Relaxed structures from a DFT study of F on O's site in a stack of monoclinic HfO2(010) between TiN(001) electrodes with 7.5 more O per nm²

They can include metastable forms and reference structures, such as a clean host or a free molecule. Learned potentials proposed many of the starting structures, and made any amorphous part.

A periodic cell (FHf56N60O127Ti60), relaxed in r2SCAN:
304
Lattice="10.59 0 0 3.6134 10.0883 0 0.1705 -0.6816 30.7804" pbc="T T T"
Ti 1.577 4.24 0.048
Ti 12.758 8.485 0.049
Ti 3.894 5.97 0.062
Ti 3.292 1.716 0.171
N 10.095 4.824 0.218
N 5.956 5.474 0.25
N 8.298 7.231 0.161
N 9.578 0.377 0.342
N 1.225 2.161 0.322
N 7.588 3.087 0.335
N 3.594 3.851 0.302
N 12.437 6.374 0.266
N 4.263 7.979 0.344
N 10.71 8.886 0.259
N 5.308 1.422 0.358
N 6.584 9.702 0.352
Ti 10.026 4.716 2.146
Ti 8.323 7.221 2.106
Ti 7.697 3.009 2.242
Ti 9.456 0.493 2.303
N 7.396 0.909 2.259
Ti 5.349 1.331 2.339
Ti 1.179 2.172 2.323
N 12.1 4.276 2.275
N 8.022 5.139 2.299
Ti 5.984 5.535 2.286
N 3.905 5.946 2.311
Ti 12.411 6.374 2.318
N 12.747 8.465 2.328
Ti 10.661 8.9 2.266
Ti 6.601 9.677 2.334
N 0.929 0.045 2.366
N 3.269 1.742 2.352
N 9.742 2.608 2.392
N 5.641 3.44 2.391
Ti 3.617 3.855 2.369
N 10.355 6.798 2.38
N 6.299 7.607 2.388
Ti 4.249 8.036 2.37
N 8.641 9.295 2.364
Ti 12.08 4.287 4.433
Ti 0.905 0.065 4.489
N 9.442 0.488 4.462
Ti 7.39 0.905 4.474
N 5.336 1.323 4.483
Ti 3.282 1.746 4.46
N 1.211 2.173 4.46
Ti 9.733 2.623 4.463
N 7.701 3.02 4.486
Ti 5.668 3.438 4.494
N 3.581 3.85 4.47
N 10.058 4.698 4.454
Ti 8.037 5.106 4.488
N 5.976 5.521 4.473
Ti 3.901 5.949 4.48
N 12.415 6.377 4.473
Ti 10.356 6.791 4.461
N 8.334 7.2 4.495
Ti 6.311 7.61 4.52
N 4.22 8.048 4.477
Ti 12.722 8.463 4.454
N 10.69 8.879 4.46
Ti 8.658 9.276 4.484
N 6.591 9.726 4.485
N 0.919 0.069 6.596
Ti 9.427 0.48 6.606
Ti 5.323 1.318 6.637
N 3.26 1.763 6.582
Ti 1.199 2.221 6.607
N 9.75 2.603 6.583
N 5.645 3.431 6.622
Ti 3.554 3.857 6.578
N 12.092 4.292 6.565
N 8.037 5.101 6.57
Ti 5.982 5.52 6.628
N 3.897 5.952 6.644
Ti 4.183 8.048 6.579
N 12.749 8.463 6.559
N 8.649 9.292 6.556
Ti 6.625 9.729 6.62
N 7.382 0.903 6.685
Ti 7.73 2.997 6.68
Ti 12.404 6.367 6.661
N 10.369 6.761 6.653
N 6.29 7.624 6.675
Ti 10.693 8.892 6.697
Ti 10.068 4.676 6.844
Ti 8.367 7.182 6.788
N 9.47 0.393 8.592
N 5.207 1.424 8.605
N 1.214 2.193 8.594
N 3.541 3.911 8.604
N 4.207 8.052 8.648
N 10.784 8.821 8.615
N 6.581 9.74 8.624
N 7.685 3.009 8.692
N 5.958 5.52 8.682
N 12.437 6.442 8.692
N 8.297 7.09 8.73
Ti 0.897 0.096 8.765
N 10.086 4.661 8.785
Ti 5.63 3.41 8.896
Ti 3.903 5.929 8.85
Ti 6.234 7.655 8.873
Ti 7.463 0.84 9.024
Ti 3.186 1.892 9.166
Ti 10.368 6.884 9.279
Ti 12.8 8.405 9.254
Ti 12.147 4.083 9.449
Ti 9.669 2.593 9.492
Ti 7.987 5.085 9.559
Ti 8.358 9.784 9.64
O 1.07 0.39 10.528
O 6.421 0.358 10.502
O 8.639 1.272 10.621
O 2.728 3.019 10.679
O 5.559 3.284 10.684
O 3.762 0.801 10.78
O 10.885 3.067 10.818
O 3.916 5.861 10.829
O 11.326 7.813 10.798
O 6.07 7.918 10.816
O 9.325 6.175 10.87
O 8.606 3.721 10.993
O 11.958 5.275 10.982
O 13.656 8.399 11.027
O 6.906 5.511 11.07
O 8.557 8.594 11.124
Hf 4.834 9.103 11.891
Hf 10.266 4.699 11.958
Hf 5.169 4.763 11.966
Hf 10.27 9.154 12.028
Hf 12.869 6.75 12.051
Hf 7.601 7.054 12.17
Hf 3.013 1.919 12.352
Hf 8.321 2.103 12.389
O 1.5 0.747 13.072
O 6.825 0.845 13.052
O 4.443 3.257 13.274
O 6.117 5.946 13.32
O 11.377 5.861 13.303
O 9.755 3.279 13.439
O 3.486 5.699 13.439
O 11.697 8.323 13.366
O 6.381 8.408 13.402
O 1.856 3.214 13.511
O 7.09 3.333 13.504
O 8.76 5.74 13.474
O 3.72 8.252 13.472
O 9.06 8.28 13.517
O 9.404 0.806 13.632
O 4.149 0.797 13.69
Hf 11.05 1.922 14.417
Hf 5.727 1.957 14.414
Hf 4.964 6.989 14.543
Hf 10.274 6.967 14.535
Hf 12.975 9.175 14.753
Hf 3.074 4.197 14.856
Hf 8.374 4.235 14.9
Hf 7.62 9.253 14.885
O 0.343 0.236 15.62
O 5.74 0.241 15.608
O 4.728 5.299 15.666
O 10.014 5.321 15.708
O 4.304 2.83 15.945
O 11.472 8.017 15.946
O 1.652 2.834 15.996
O 6.96 2.831 16.001
O 9.595 2.84 16.017
O 3.508 7.862 16.036
O 6.163 7.902 15.973
O 8.8 7.872 16.078
O 12.686 5.352 16.24
O 3.034 0.254 16.336
F 8.359 0.322 16.304
O 7.394 5.337 16.291
Hf 5.726 4.227 17.039
Hf 11.048 4.224 17.05
Hf 10.162 9.243 17.104
Hf 4.931 9.283 17.062
Hf 3.055 1.964 17.47
Hf 8.349 2.086 17.541
Hf 7.506 6.998 17.512
Hf 12.819 7.007 17.493
O 1.357 0.905 18.183
O 6.679 0.912 18.16
O 5.805 5.934 18.205
O 11.117 5.955 18.197
O 4.486 3.336 18.504
O 9.772 3.375 18.54
O 3.656 8.398 18.544
O 1.837 3.362 18.604
O 7.138 3.381 18.623
O 6.305 8.394 18.606
O 8.948 8.402 18.562
O 11.601 8.42 18.576
O 3.998 0.893 18.943
O 9.289 0.903 18.907
O 3.166 5.935 18.924
O 8.461 5.943 18.951
Hf 5.7 1.954 19.645
Hf 11.001 1.965 19.645
Hf 4.871 7.013 19.651
Hf 10.175 7.006 19.66
Hf 3.109 4.225 20.082
Hf 8.4 4.247 20.121
Hf 7.568 9.273 20.094
Hf 12.871 9.281 20.079
O 0.383 0.246 20.756
O 5.682 0.245 20.763
O 4.811 5.303 20.793
O 10.111 5.306 20.801
O 1.68 2.836 21.118
O 6.965 2.848 21.126
O 6.14 7.881 21.119
O 11.445 7.884 21.106
O 4.325 2.834 21.166
O 9.618 2.834 21.168
O 3.497 7.898 21.21
O 8.794 7.892 21.2
O 3.026 0.244 21.546
O 8.32 0.252 21.531
O 7.45 5.312 21.535
O 12.758 5.298 21.514
Hf 5.756 4.234 22.239
Hf 11.06 4.214 22.231
Hf 4.925 9.27 22.255
Hf 10.226 9.273 22.255
Hf 3.062 1.952 22.669
Hf 8.347 1.951 22.678
Hf 7.533 7.033 22.686
Hf 12.834 7.005 22.682
O 1.332 0.896 23.369
O 6.625 0.892 23.39
O 11.178 5.889 23.437
O 5.875 5.907 23.469
O 4.486 3.353 23.68
O 9.776 3.351 23.666
O 6.324 8.416 23.728
O 8.971 8.404 23.735
O 11.619 8.392 23.739
O 1.828 3.331 23.754
O 7.112 3.331 23.762
O 3.676 8.401 23.771
O 8.561 5.925 24.023
O 3.98 0.916 24.144
O 9.261 0.891 24.131
O 3.254 5.928 24.055
Hf 10.967 1.967 24.836
Hf 10.203 7.003 24.82
Hf 5.676 1.977 24.869
Hf 4.904 7.035 24.856
Hf 3.051 4.227 25.183
Hf 8.323 4.264 25.184
Hf 7.532 9.304 25.315
Hf 12.849 9.27 25.318
O 10.827 0.335 26.044
O 5.554 0.321 26.112
O 9.539 2.949 26.221
O 11.487 7.887 26.234
O 6.134 8.004 26.211
O 1.625 2.806 26.325
O 6.902 2.879 26.327
O 4.298 3.001 26.275
O 4.499 5.546 26.288
O 9.823 5.491 26.258
O 8.822 7.938 26.299
O 12.467 5.263 26.405
O 7.197 5.352 26.416
O 3.54 7.97 26.452
O 8.142 0.285 26.685
O 2.874 0.379 26.669
Hf 10.251 9.117 27.338
Hf 4.981 9.289 27.366
Hf 10.983 4.162 27.538
Hf 5.705 4.423 27.615
Hf 8.309 2.071 27.684
Hf 2.814 6.458 27.746
Hf 3.169 2.116 27.806
Hf 8.299 6.511 27.758
O 10.026 2.622 28.609
O 4.928 2.811 28.713
O 11.666 5.704 28.654
O 6.601 5.924 28.728
O 9.954 7.49 28.743
O 0.61 0.307 28.948
O 1.923 3.293 28.909
O 7.255 3.405 28.915
O 9.245 5.042 28.855
O 4.052 5.347 28.897
O 7.674 8.136 28.91
O 13.005 7.927 29.047
O 5.245 8.182 29.047
O 6.313 -0.157 29.117
O 3.305 0.749 29.198
O 8.525 0.787 29.233
Ti 10.226 1.408 30.057
Ti 10.58 6.127 30.154
Ti 8.888 8.609 30.231
Ti 6.42 7.09 30.262
Ti 8.198 4.34 30.432
Ti 5.766 2.822 30.472
Ti 4.801 9.293 30.563
Ti 7.479 0.291 30.701

A periodic cell (FHf56N60O127Ti60), relaxed in HSE06:
304
Lattice="10.59 0 0 3.6134 10.0883 0 0.1705 -0.6816 30.7804" pbc="T T T"
Ti 1.626 4.253 0.078
Ti 3.912 5.943 0.1
Ti 12.738 8.459 0.082
Ti 3.287 1.736 0.202
N 10.095 4.869 0.248
N 8.296 7.26 0.185
N 1.223 2.147 0.346
N 3.589 3.846 0.322
N 5.977 5.499 0.26
N 12.434 6.382 0.291
N 10.72 8.86 0.288
N 9.606 0.354 0.365
N 5.303 1.413 0.382
N 7.55 3.107 0.369
N 4.278 7.981 0.375
N 6.561 9.695 0.382
Ti 10.001 4.731 2.118
Ti 8.331 7.236 2.111
N 7.397 0.911 2.243
Ti 9.464 0.491 2.28
Ti 5.347 1.305 2.339
Ti 1.17 2.192 2.347
Ti 7.674 2.984 2.293
N 12.094 4.279 2.276
N 8.026 5.152 2.315
Ti 5.989 5.576 2.334
N 3.909 5.94 2.309
N 12.754 8.462 2.345
Ti 10.676 8.926 2.296
N 0.929 0.043 2.388
N 3.268 1.748 2.366
N 9.748 2.605 2.402
N 5.633 3.44 2.4
Ti 3.659 3.859 2.414
Ti 12.422 6.348 2.353
N 10.353 6.786 2.414
N 6.305 7.607 2.396
Ti 4.233 8.025 2.397
N 8.638 9.3 2.389
Ti 6.6 9.655 2.363
Ti 12.059 4.265 4.425
Ti 0.896 0.085 4.485
N 9.442 0.482 4.459
Ti 7.392 0.903 4.474
N 5.34 1.325 4.485
Ti 3.297 1.723 4.462
N 1.212 2.164 4.459
Ti 9.721 2.632 4.452
N 7.704 3.031 4.483
Ti 5.681 3.431 4.491
N 3.576 3.844 4.466
N 10.062 4.692 4.454
Ti 8.042 5.104 4.486
N 5.982 5.514 4.47
Ti 3.902 5.948 4.479
N 12.413 6.382 4.473
Ti 10.355 6.79 4.459
N 8.333 7.204 4.494
Ti 6.336 7.628 4.526
N 4.229 8.052 4.477
Ti 12.714 8.467 4.454
N 10.691 8.864 4.46
Ti 8.673 9.266 4.492
N 6.594 9.732 4.484
Ti 3.575 3.867 6.546
N 8.041 5.109 6.534
Ti 4.144 8.039 6.532
N 12.762 8.458 6.545
N 8.648 9.291 6.543
N 0.923 0.06 6.581
Ti 9.434 0.503 6.6
N 3.263 1.762 6.558
Ti 1.203 2.243 6.576
N 9.758 2.594 6.555
Ti 7.718 2.969 6.647
N 5.643 3.432 6.603
N 12.089 4.289 6.555
Ti 5.975 5.545 6.592
N 3.896 5.955 6.641
Ti 12.405 6.321 6.609
N 10.369 6.745 6.637
Ti 10.721 8.915 6.646
Ti 6.639 9.706 6.595
N 7.385 0.898 6.703
Ti 5.32 1.316 6.66
N 6.3 7.618 6.672
Ti 10.063 4.657 6.834
Ti 8.398 7.164 6.818
N 9.479 0.4 8.567
N 5.175 1.449 8.582
N 1.239 2.202 8.562
N 3.528 3.908 8.571
N 4.217 8.051 8.625
N 10.841 8.793 8.574
N 6.585 9.754 8.599
Ti 0.904 0.075 8.73
N 7.678 3.031 8.662
N 5.962 5.512 8.654
N 12.421 6.406 8.68
N 8.297 7.031 8.694
N 10.092 4.631 8.759
Ti 3.889 5.946 8.814
Ti 6.189 7.642 8.843
Ti 5.655 3.433 8.861
Ti 7.498 0.781 8.972
Ti 3.147 1.956 9.119
Ti 10.444 6.913 9.235
Ti 12.848 8.388 9.2
Ti 12.128 4.13 9.415
Ti 9.648 2.617 9.493
Ti 7.994 5.128 9.531
Ti 8.293 9.846 9.673
O 6.423 0.318 10.425
O 1.061 0.376 10.482
O 8.621 1.289 10.585
O 2.697 3.029 10.638
O 5.552 3.309 10.636
O 3.741 0.843 10.76
O 10.867 3.08 10.777
O 3.898 5.86 10.797
O 9.326 6.181 10.822
O 11.323 7.809 10.783
O 6.063 7.923 10.788
O 8.604 3.728 10.968
O 11.946 5.268 10.96
O 6.913 5.521 11.033
O 13.658 8.393 10.994
O 8.541 8.61 11.087
Hf 10.245 4.717 11.93
Hf 5.164 4.78 11.921
Hf 4.824 9.111 11.861
Hf 12.861 6.756 12.021
Hf 10.266 9.155 11.992
Hf 7.592 7.066 12.141
Hf 2.992 1.957 12.34
Hf 8.317 2.111 12.362
O 1.482 0.772 13.033
O 6.802 0.861 12.992
O 4.442 3.276 13.244
O 11.362 5.882 13.265
O 6.104 5.966 13.276
O 9.752 3.286 13.416
O 3.478 5.717 13.426
O 11.684 8.341 13.351
O 6.375 8.419 13.381
O 1.855 3.223 13.514
O 7.099 3.325 13.502
O 8.756 5.748 13.454
O 3.715 8.265 13.453
O 9.049 8.284 13.482
O 9.387 0.823 13.63
O 4.126 0.824 13.68
Hf 11.041 1.929 14.408
Hf 5.722 1.962 14.394
Hf 4.96 6.997 14.52
Hf 10.266 6.977 14.513
Hf 12.973 9.182 14.736
Hf 3.08 4.214 14.848
Hf 8.378 4.24 14.888
Hf 7.614 9.267 14.864
O 0.344 0.239 15.6
O 5.742 0.243 15.579
O 4.735 5.306 15.646
O 10.02 5.327 15.687
O 4.304 2.844 15.932
O 11.47 8.023 15.934
O 1.652 2.845 15.991
O 6.959 2.841 15.993
O 9.593 2.853 16.01
O 3.506 7.874 16.024
O 6.162 7.911 15.955
O 8.795 7.888 16.062
O 12.689 5.356 16.239
O 3.034 0.256 16.33
F 8.359 0.325 16.301
O 7.397 5.338 16.284
Hf 5.727 4.234 17.031
Hf 11.048 4.234 17.045
Hf 10.158 9.248 17.094
Hf 4.932 9.288 17.054
Hf 3.05 1.968 17.463
Hf 8.345 2.089 17.537
Hf 7.504 7 17.502
Hf 12.818 7.013 17.486
O 6.676 0.915 18.149
O 1.356 0.909 18.176
O 5.806 5.939 18.195
O 11.118 5.961 18.19
O 4.484 3.333 18.497
O 9.77 3.371 18.536
O 3.655 8.395 18.539
O 1.835 3.359 18.605
O 7.136 3.377 18.622
O 6.304 8.391 18.6
O 8.947 8.398 18.553
O 11.598 8.42 18.57
O 3.998 0.897 18.943
O 9.288 0.909 18.91
O 3.165 5.94 18.925
O 8.46 5.948 18.95
Hf 5.695 1.954 19.647
Hf 10.999 1.964 19.648
Hf 4.868 7.011 19.651
Hf 10.171 7.005 19.661
Hf 3.108 4.23 20.083
Hf 8.4 4.251 20.122
Hf 7.567 9.277 20.092
Hf 12.871 9.285 20.08
O 0.38 0.245 20.757
O 5.679 0.243 20.762
O 4.809 5.3 20.791
O 10.108 5.305 20.802
O 1.678 2.841 21.123
O 6.965 2.852 21.129
O 6.139 7.887 21.117
O 11.443 7.891 21.105
O 4.323 2.84 21.17
O 9.617 2.842 21.175
O 3.495 7.904 21.216
O 8.792 7.899 21.203
O 8.319 0.25 21.541
O 7.446 5.309 21.541
O 12.754 5.295 21.523
O 3.022 0.243 21.552
Hf 5.757 4.232 22.247
Hf 11.06 4.214 22.243
Hf 4.928 9.269 22.263
Hf 10.228 9.274 22.262
Hf 3.059 1.949 22.679
Hf 8.347 1.947 22.69
Hf 7.53 7.027 22.692
Hf 12.831 7.001 22.69
O 1.333 0.896 23.376
O 6.627 0.893 23.394
O 11.173 5.89 23.442
O 5.87 5.907 23.47
O 4.486 3.344 23.691
O 9.779 3.338 23.682
O 6.323 8.408 23.732
O 8.97 8.394 23.741
O 11.618 8.385 23.745
O 1.828 3.324 23.77
O 7.114 3.327 23.773
O 3.673 8.39 23.783
O 8.553 5.921 24.044
O 3.245 5.923 24.075
O 3.98 0.915 24.162
O 9.257 0.891 24.16
Hf 10.195 7 24.834
Hf 5.678 1.972 24.886
Hf 10.971 1.957 24.858
Hf 4.896 7.023 24.866
Hf 3.056 4.22 25.207
Hf 8.33 4.256 25.206
Hf 7.537 9.3 25.325
Hf 12.852 9.266 25.337
O 5.567 0.307 26.116
O 10.844 0.313 26.055
O 11.475 7.898 26.234
O 6.13 8.001 26.207
O 1.635 2.797 26.343
O 6.92 2.861 26.337
O 9.553 2.948 26.253
O 4.309 2.994 26.296
O 4.506 5.532 26.301
O 9.827 5.485 26.276
O 8.821 7.932 26.321
O 12.481 5.246 26.448
O 7.212 5.332 26.454
O 3.538 7.954 26.481
O 8.16 0.271 26.738
O 2.889 0.359 26.708
Hf 10.253 9.112 27.362
Hf 4.995 9.261 27.383
Hf 10.994 4.15 27.569
Hf 5.714 4.417 27.648
Hf 8.32 2.069 27.718
Hf 3.182 2.111 27.836
Hf 2.826 6.438 27.791
Hf 8.322 6.494 27.787
O 10.047 2.604 28.643
O 4.932 2.814 28.747
O 11.663 5.695 28.689
O 6.617 5.93 28.752
O 9.959 7.484 28.767
O 1.934 3.291 28.933
O 7.265 3.409 28.922
O 9.249 5.035 28.901
O 4.076 5.343 28.926
O 7.696 8.125 28.949
O 0.627 0.27 28.973
O 13.018 7.901 29.093
O 5.279 8.174 29.086
O 6.337 -0.173 29.153
O 3.314 0.761 29.241
O 8.531 0.819 29.301
Ti 10.281 1.364 30.044
Ti 10.576 6.084 30.18
Ti 8.914 8.585 30.229
Ti 6.437 7.049 30.292
Ti 5.717 2.833 30.527
Ti 8.127 4.306 30.471
Ti 4.834 9.239 30.604
Ti 7.455 0.346 30.745
